Relaxed point defects in Sc2Zn3Ga3 (Pmmm)

Each is one defect in a periodic cell, named by the atoms that it adds and removes. Nearby atoms may have rearranged, and its site needn't be the most stable one. Unless it was free, the lattice is the bulk crystal's, which may come from another functional.

One interstitial Si atom (Ga24Sc16SiZn24), relaxed in r2SCAN with the lattice free:
65
Lattice="8.1042 0 8.0239 0 8.1852 -8.0239 -16.2084 16.3704 -16.0478" pbc="T T T"
Sc -12.118 20.426 -18.054
Zn -12.622 18.408 -16.049
Zn -10.125 18.408 -16.049
Ga -10.142 20.914 -16.049
Sc -8.12 16.449 -14.085
Sc -8.12 20.366 -14.085
Sc -12.118 16.389 -14.045
Zn -10.15 18.408 -13.576
Ga -10.106 12.342 -12.064
Ga -4.115 18.408 -12.079
Ga -6.069 12.274 -12.031
Ga -12.157 14.315 -12.037
Ga -8.058 14.315 -12.037
Ga -10.106 16.287 -12.011
Ga -6.069 16.356 -12.044
Ga -8.029 18.408 -11.988
Ga -6.069 20.459 -12.044
Zn -6.101 18.408 -10.061
Zn -5.995 10.222 -10.002
Zn -2.003 10.222 -9.972
Sc -8.12 12.181 -9.99
Sc -4.025 12.279 -10.05
Zn -10.1 14.331 -10.05
Zn -6.07 14.308 -10.004
Sc -8.087 16.355 -10.041
Sc -4.014 16.389 -10.03
Ga -2.006 8.19 -8.025
Si -7.681 10.222 -8.025
Zn -4.028 10.222 -8.025
Ga -6.013 12.339 -8.025
Ga -2.006 12.254 -8.025
Zn -8.036 14.317 -8.025
Zn -4.088 14.301 -8.025
Ga -2.037 15.901 -8.025
Ga -6.084 16.278 -8.025
Zn -2.003 10.222 -6.079
Zn -1.996 6.146 -6.001
Sc -4.025 8.166 -6.001
Sc 0.017 8.17 -6.01
Zn -5.995 10.222 -6.049
Zn 2.003 10.222 -5.989
Sc -4.025 12.279 -6.001
Sc 0.017 12.275 -6.01
Zn -6.07 14.308 -6.047
Zn -1.996 14.299 -6.001
Ga 0.075 10.222 -4.062
Ga -2.002 4.157 -3.987
Ga -4.053 6.13 -4.013
Ga 0.046 6.13 -4.013
Ga -2.002 8.102 -4.04
Ga 2.035 8.17 -4.007
Ga 3.99 10.222 -3.972
Zn -2.046 10.222 -2.475
Sc 0.017 4.09 -2.017
Zn -1.996 6.114 -2.026
Zn 2.034 6.137 -1.98
Sc 4.08 8.166 -2.026
Sc -0.015 8.263 -1.966
Zn 0.012 2.037 -0.001
Ga 2.02 4.166 -0.001
Zn 0.068 6.128 -0.001
Zn 4.016 6.144 -0.001
Ga 2.091 8.106 -0.001
Sc 4.09 4.056 2.003
Zn 2.034 6.137 1.977
